Relaxed structures: CuAl with Zn on 4 of 10 Al sites

The cell and atoms relaxed within their starting symmetry. The learned potential PET-MAD chose the sites of any additives.

The crystal (Al6Cu10Zn4), relaxed in r2SCAN:
{"group": "P-1", "cell": {"a": 6.285, "b": 6.325, "c": 8.148, "alpha": 71.24, "beta": 71.08, "gamma": 64.48}, "sites": [["Al", "2i", 0.0005, 0.7592, 0.0608], ["Al", "2i", 0.0092, 0.2392, 0.4383], ["Al", "2i", 0.4641, 0.8529, 0.1735], ["Cu", "2i", 0.0011, 0.999, 0.2507], ["Cu", "2i", 0.2244, 0.2889, 0.6243], ["Cu", "2i", 0.2277, 0.2847, 0.1189], ["Cu", "2i", 0.2333, 0.5543, 0.8026], ["Cu", "2i", 0.2375, 0.5527, 0.303], ["Zn", "1e", 0.5, 0.5, 0], ["Zn", "1h", 0.5, 0.5, 0.5], ["Zn", "2i", 0.4643, 0.8568, 0.6678]]}
